Relaxed point defects in MgCdZn2Se4 (I-42m)

Each is one defect in a periodic cell, named by the atoms that it adds and removes. Nearby atoms may have rearranged, and its site needn't be the most stable one. Unless it was free, the lattice is the bulk crystal's, which may come from another functional.

Cd in place of one Se atom (Cd7Mg6Se23Zn12, charge -1, atomic moments summing to 0.5 μB), relaxed in r2SCAN+rVV10:
48
Lattice="2.8974 -8.6923 -5.8868 2.8974 8.6923 -5.8868 8.6923 -2.8974 5.8868" pbc="T T T"
Zn 5.845 -2.797 -8.898
Zn 8.831 -0.171 -8.593
Zn 5.661 3.015 -8.612
Se 4.285 -4.176 -7.623
Se 7.317 -1.633 -7.325
Se 4.187 1.479 -7.35
Cd 5.2 -6.299 -6.281
Cd 5.815 -0.007 -5.922
Mg 8.584 -3.152 -5.756
Cd 11.65 -0.079 -5.768
Se 7.008 -4.616 -4.398
Se 13.285 -4.058 -4.39
Se 4.318 -1.528 -4.37
Se 7.318 1.487 -4.354
Se 10.045 -1.577 -4.313
Se 4.341 4.35 -4.327
Cd 4.445 -7.187 -3.823
Zn 8.628 -5.815 -3.003
Zn 5.801 -2.985 -3.018
Zn 11.615 -2.902 -2.956
Zn 2.959 -0.026 -2.991
Zn 8.693 -0.013 -2.957
Zn 5.859 2.922 -2.982
Zn 11.555 2.921 -2.953
Se 4.443 1.427 -1.688
Se 10.157 -10.132 -1.63
Se 10.156 -4.405 -1.647
Se 1.432 -1.417 -1.639
Se 7.189 -1.442 -1.638
Se 10.163 1.427 -1.58
Se 7.237 4.398 -1.573
Se 7.346 -7.239 -1.462
Se 4.373 -4.267 -1.467
Mg 0.281 0.3 -0.167
Mg 5.819 -5.797 -0.051
Mg 5.806 0.038 -0.065
Mg 11.564 -5.823 -0.045
Cd 8.714 -2.885 -0.045
Cd 8.834 3.045 0.032
Cd 2.902 -2.752 0.067
Mg 11.524 0.042 0.073
Se 7.215 -4.376 1.544
Se 7.232 1.498 1.468
Se 10.163 -7.165 1.625
Se 4.488 -1.376 1.606
Se 10.142 -1.415 1.609
Zn 5.828 -2.911 2.927
Zn 8.636 0.083 2.9

Cd in place of one Se atom (Cd7Mg6Se23Zn12, charge -3, atomic moments summing to 0.5 μB), loosely relaxed in r2SCAN+rVV10:
48
Lattice="2.8974 -8.6923 -5.8868 2.8974 8.6923 -5.8868 8.6923 -2.8974 5.8868" pbc="T T T"
Zn 8.159 -0.873 -9.602
Zn 5.797 -2.889 -8.883
Zn 5.782 3.017 -8.715
Se 4.253 -4.233 -7.562
Se 7.285 -1.691 -7.367
Se 4.155 1.521 -7.422
Cd 5.225 -6.265 -6.058
Cd 5.828 0.034 -6.051
Mg 8.62 -3.104 -5.797
Mg 3.561 -8.595 -5.663
Se 7.07 -4.488 -4.351
Se 13.216 -4.139 -4.359
Se 4.358 -1.467 -4.404
Se 10.071 -1.523 -4.373
Se 7.325 1.506 -4.43
Se 4.296 4.225 -4.323
Cd 4.782 -7.122 -3.448
Zn 5.776 -2.923 -2.96
Zn 11.594 -2.892 -2.985
Zn 2.955 0.01 -3.016
Zn 8.714 0.032 -3.016
Zn 5.844 2.859 -2.997
Zn 8.62 -5.766 -2.938
Se 1.372 -1.36 -1.786
Se 7.245 -1.378 -1.65
Se 7.169 -7.14 -1.599
Se 10.174 -4.362 -1.608
Se 4.44 1.416 -1.641
Se 10.154 1.467 -1.61
Se 7.238 4.378 -1.594
Se 4.284 -4.035 -1.379
Se 10.37 -10.246 -1.341
Cd 8.65 -8.678 -0.101
Mg 5.757 -5.668 -0.125
Mg 11.582 -5.804 -0.018
Cd 8.674 -2.883 -0.013
Mg 5.838 0.03 -0.04
Mg 11.48 0.027 0.026
Cd 8.764 3.009 0.076
Cd 2.771 -2.544 0.211
Se 10.14 -7.212 1.543
Se 7.185 -4.392 1.55
Se 10.108 -1.38 1.6
Se 7.221 1.471 1.559
Se 4.8 -1.337 1.769
Zn 8.689 -5.788 2.846
Zn 8.594 -0.003 3.017
Zn 6.013 -2.89 3.104

Zn in place of one Se atom (Cd6Mg6Se23Zn13, charge +2), relaxed in r2SCAN+rVV10:
48
Lattice="2.8974 -8.6923 -5.8868 2.8974 8.6923 -5.8868 8.6923 -2.8974 5.8868" pbc="T T T"
Zn 6.429 0.641 -9.243
Zn 5.786 -2.955 -8.866
Zn 8.874 -0.172 -8.699
Zn 5.619 3.102 -8.705
Se 4.247 -4.302 -7.5
Se 4.325 1.429 -7.456
Se 7.233 -1.505 -7.439
Cd 6.031 -5.552 -6.147
Cd 11.551 -0.019 -5.892
Mg 2.891 2.899 -5.854
Mg 8.694 2.884 -5.874
Cd 5.784 5.758 -5.881
Mg 8.704 -2.908 -5.809
Cd 5.811 0.004 -5.753
Se 7.246 -4.328 -4.256
Se 13.134 -4.227 -4.278
Se 4.282 -1.502 -4.296
Se 10.089 -1.459 -4.275
Se 7.317 1.498 -4.268
Se 4.33 4.281 -4.286
Zn 8.717 -5.833 -2.961
Zn 2.875 0.002 -2.969
Zn 8.689 5.77 -2.953
Zn 5.762 -2.867 -2.924
Zn 11.504 -2.906 -2.933
Zn 8.687 0.007 -2.881
Zn 5.83 2.884 -2.918
Zn 11.562 2.909 -2.947
Se 10.151 -10.139 -1.613
Se 7.189 -7.203 -1.599
Se 4.387 -4.41 -1.584
Se 10.146 -4.403 -1.582
Se 1.446 -1.44 -1.593
Se 7.191 -1.422 -1.571
Se 4.393 1.362 -1.593
Se 10.209 1.415 -1.558
Se 7.194 4.414 -1.553
Mg 11.58 -5.773 -0.006
Cd 8.669 -2.908 -0.003
Mg 5.829 0.012 0.013
Cd 8.713 2.92 -0.025
Se 10.138 -7.193 1.536
Se 4.394 -1.436 1.541
Se 7.197 -4.389 1.58
Se 10.173 -1.433 1.562
Se 7.241 1.438 1.557
Zn 8.688 -0.025 2.88
Mg 8.63 -2.95 5.71

Zn in place of one Se atom (Cd6Mg6Se23Zn13, charge +4), relaxed in r2SCAN+rVV10:
48
Lattice="2.8974 -8.6923 -5.8868 2.8974 8.6923 -5.8868 8.6923 -2.8974 5.8868" pbc="T T T"
Zn 5.811 -3.127 -8.929
Zn 5.498 3.411 -8.563
Zn 9.182 -0.32 -8.519
Zn 5.581 -0.236 -8.51
Se 4.266 -4.305 -7.512
Se 7.293 -1.47 -7.472
Se 4.375 1.511 -7.502
Cd 6.078 -5.539 -6.198
Mg 2.934 -2.823 -5.943
Mg 8.719 -2.974 -5.71
Cd 5.891 0.097 -5.549
Se 13.09 -4.281 -4.321
Se 4.299 -1.468 -4.324
Se 10.071 -1.379 -4.338
Se 4.404 4.248 -4.335
Se 7.208 -4.342 -4.243
Se 7.408 1.597 -4.2
Zn 8.738 -5.796 -2.983
Zn 11.356 -2.839 -2.981
Zn 2.912 0.047 -2.985
Zn 5.797 -2.789 -2.941
Zn 8.738 0.041 -2.856
Zn 5.851 2.914 -2.872
Se 10.138 -10.09 -1.651
Se 7.226 -7.147 -1.59
Se 4.45 -4.352 -1.594
Se 10.158 -4.367 -1.602
Se 1.514 -1.448 -1.646
Se 7.231 -1.375 -1.592
Se 4.432 1.37 -1.608
Se 10.308 1.447 -1.59
Se 7.198 4.504 -1.561
Mg 11.282 5.479 -0.468
Cd 8.541 2.745 -0.217
Cd 8.695 -8.671 -0.021
Mg 5.819 -5.766 0.006
Cd 2.915 -2.909 -0.01
Cd 8.659 -2.892 -0.031
Mg 5.864 0.032 0
Mg 11.531 0.028 0.096
Se 10.163 -7.127 1.461
Se 4.433 -1.433 1.493
Se 7.213 -4.356 1.566
Se 10.172 -1.451 1.552
Se 7.255 1.439 1.577
Zn 8.719 -5.729 2.855
Zn 5.824 -2.882 2.881
Zn 8.729 -0.031 2.862

Zn in place of one Se atom (Cd6Mg6Se23Zn13, charge -2), relaxed in r2SCAN+rVV10:
48
Lattice="2.8974 -8.6923 -5.8868 2.8974 8.6923 -5.8868 8.6923 -2.8974 5.8868" pbc="T T T"
Zn 8.559 -0.324 -8.958
Zn 5.803 -2.843 -8.813
Se 4.239 -4.213 -7.554
Se 4.216 1.519 -7.374
Se 7.294 -1.69 -7.28
Cd 5.119 -6.249 -6.019
Cd 5.792 -0.01 -5.946
Cd 11.563 -0.039 -5.873
Mg 3.311 -8.464 -5.848
Mg 8.596 -3.155 -5.721
Se 7.012 -4.589 -4.358
Se 13.252 -4.105 -4.322
Se 10.053 -1.565 -4.303
Se 4.297 -1.504 -4.339
Se 7.296 1.474 -4.34
Se 4.326 4.344 -4.287
Zn 4.368 -7.257 -3.757
Zn 2.893 -5.695 -2.965
Zn 5.775 -2.977 -2.972
Zn 8.693 -0.013 -2.951
Zn 8.567 -5.858 -2.943
Zn 11.61 -2.876 -2.903
Zn 2.945 -0.003 -2.933
Zn 5.828 2.882 -2.942
Zn 11.551 2.909 -2.936
Zn 8.79 5.744 -2.859
Se 7.163 -7.322 -1.585
Se 10.113 -4.397 -1.634
Se 1.426 -1.433 -1.606
Se 7.185 -1.422 -1.615
Se 4.375 1.469 -1.595
Se 10.234 -10.213 -1.501
Se 4.341 -4.256 -1.459
Se 10.154 1.421 -1.544
Se 7.234 4.359 -1.531
Mg 5.789 -5.818 -0.08
Mg 11.526 -5.798 -0.018
Cd 8.681 -2.891 -0.007
Mg 5.781 0.041 -0.042
Cd 2.929 -2.75 0.116
Mg 11.545 0.018 0.08
Cd 8.814 3.006 0.1
Se 7.21 1.46 1.534
Se 10.086 -7.158 1.579
Se 7.19 -4.417 1.554
Se 4.593 -1.452 1.647
Se 10.131 -1.417 1.627
Zn 8.619 0.032 2.971

Zn in place of one Se atom (Cd6Mg6Se23Zn13, charge -4), relaxed in r2SCAN+rVV10:
48
Lattice="2.8974 -8.6923 -5.8868 2.8974 8.6923 -5.8868 8.6923 -2.8974 5.8868" pbc="T T T"
Zn 8.081 -0.509 -9.548
Zn 5.367 2.253 -9.421
Zn 5.745 -2.862 -8.853
Se 4.292 -4.289 -7.519
Se 7.256 -1.648 -7.363
Se 4.114 1.425 -7.313
Mg 2.911 -2.947 -5.861
Cd 5.809 -0.014 -5.947
Cd 5.448 -6.132 -5.788
Mg 8.782 -2.917 -5.845
Mg 3.352 -8.22 -5.396
Se 7.325 -4.298 -4.369
Se 13.121 -4.212 -4.364
Se 7.334 1.509 -4.4
Se 4.355 4.392 -4.366
Se 4.325 -1.483 -4.297
Se 10.194 -1.423 -4.337
Zn 4.808 -6.858 -3.435
Zn 8.74 0.027 -2.994
Zn 5.829 2.924 -3.02
Zn 8.575 -5.816 -2.925
Zn 5.833 -2.977 -2.939
Zn 11.571 -2.951 -2.932
Zn 2.899 -0.003 -2.899
Se 7.131 -7.296 -1.686
Se 4.353 -4.411 -1.671
Se 10.155 -4.442 -1.575
Se 7.246 -1.375 -1.614
Se 4.429 1.477 -1.649
Se 10.168 1.474 -1.576
Se 7.259 4.378 -1.605
Se 1.336 -1.248 -1.494
Se 10.288 -10.262 -1.447
Mg 5.838 -5.772 -0.16
Cd 8.791 -8.527 -0.099
Cd 3.012 -2.787 -0.13
Cd 8.723 -2.879 -0.015
Mg 5.763 0.017 -0.045
Mg 11.534 0.073 0.062
Cd 8.706 2.936 0.078
Se 7.21 -4.395 1.518
Se 4.55 -1.475 1.588
Se 10.148 -1.379 1.612
Se 7.177 1.396 1.568
Se 10.141 -7.095 1.664
Zn 8.729 -5.654 2.989
Zn 5.939 -2.878 2.987
Zn 8.612 -0.016 3.025

Zn in place of one Se atom (Cd6Mg6Se23Zn13, charge +3, atomic moments summing to 0.5 μB), relaxed in r2SCAN+rVV10:
48
Lattice="2.8974 -8.6923 -5.8868 2.8974 8.6923 -5.8868 8.6923 -2.8974 5.8868" pbc="T T T"
Zn 6.075 0.251 -9.011
Zn 5.78 -3.035 -8.878
Zn 8.993 -0.271 -8.612
Zn 5.529 3.255 -8.613
Se 4.25 -4.311 -7.494
Se 7.207 -1.476 -7.459
Se 4.368 1.421 -7.493
Cd 6.067 -5.541 -6.169
Cd 11.561 0.001 -5.906
Mg 8.705 2.896 -5.873
Cd 5.81 5.767 -5.888
Mg 8.713 -2.913 -5.784
Mg 2.89 2.911 -5.842
Cd 5.831 0.037 -5.655
Se 7.241 -4.316 -4.258
Se 13.117 -4.245 -4.272
Se 4.284 -1.493 -4.298
Se 10.088 -1.427 -4.296
Se 4.359 4.278 -4.304
Se 7.348 1.533 -4.242
Zn 8.719 -5.821 -2.98
Zn 2.887 0.022 -2.974
Zn 11.43 -2.899 -2.946
Zn 5.781 -2.831 -2.93
Zn 8.705 0.021 -2.873
Zn 5.837 2.898 -2.902
Se 10.15 -10.121 -1.625
Se 7.188 -7.187 -1.61
Se 4.418 -4.395 -1.594
Se 10.138 -4.398 -1.583
Se 1.476 -1.44 -1.605
Se 7.209 -1.4 -1.577
Se 4.413 1.363 -1.602
Se 10.259 1.423 -1.579
Se 7.194 4.456 -1.561
Mg 11.454 5.661 -0.264
Cd 8.655 2.854 -0.115
Mg 11.597 -5.751 -0.022
Cd 8.669 -2.891 -0.01
Mg 5.852 0.029 0.011
Se 10.135 -7.161 1.506
Se 4.42 -1.437 1.521
Se 7.205 -4.372 1.569
Se 10.186 -1.431 1.551
Se 7.263 1.448 1.567
Zn 8.685 -5.745 2.909
Zn 5.812 -2.911 2.916
Zn 8.709 -0.031 2.874

Zn in place of one Se atom (Cd6Mg6Se23Zn13, charge -3, atomic moments summing to 0.5 μB), relaxed in r2SCAN+rVV10:
48
Lattice="2.8974 -8.6923 -5.8868 2.8974 8.6923 -5.8868 8.6923 -2.8974 5.8868" pbc="T T T"
Zn 8.153 -0.689 -9.501
Zn 5.764 2.741 -8.898
Zn 5.736 -2.869 -8.838
Se 4.262 -4.277 -7.533
Se 4.159 1.479 -7.362
Se 7.254 -1.674 -7.347
Cd 5.804 0.002 -5.968
Cd 5.411 -6.147 -5.904
Mg 8.722 -2.994 -5.812
Mg 3.422 -8.353 -5.525
Se 7.192 -4.356 -4.37
Se 13.17 -4.164 -4.352
Se 7.326 1.507 -4.407
Se 4.303 -1.479 -4.343
Se 10.142 -1.459 -4.349
Se 4.333 4.376 -4.341
Zn 4.776 -7.099 -3.638
Zn 5.785 -2.933 -2.953
Zn 11.587 -2.905 -2.953
Zn 8.723 0.024 -2.998
Zn 5.847 2.92 -3.018
Zn 8.552 -5.811 -2.943
Zn 2.919 0.018 -2.948
Se 7.012 -7.27 -1.776
Se 4.441 1.466 -1.672
Se 10.14 -4.415 -1.614
Se 7.221 -1.375 -1.625
Se 1.373 -1.298 -1.576
Se 10.167 1.462 -1.58
Se 7.261 4.373 -1.589
Se 4.307 -4.263 -1.533
Se 10.298 -10.227 -1.396
Cd 8.65 -8.544 -0.144
Mg 5.818 -5.762 -0.148
Mg 11.564 -5.83 -0.004
Cd 8.699 -2.878 -0.03
Cd 2.94 -2.69 0.027
Mg 5.775 0.042 -0.041
Mg 11.531 0.058 0.055
Cd 8.749 2.964 0.083
Se 7.24 -4.426 1.527
Se 10.154 -7.198 1.608
Se 4.649 -1.477 1.644
Se 10.128 -1.381 1.599
Se 7.191 1.431 1.565
Zn 8.75 -5.749 2.948
Zn 5.996 -2.929 3.042
Zn 8.598 -0.011 3.011
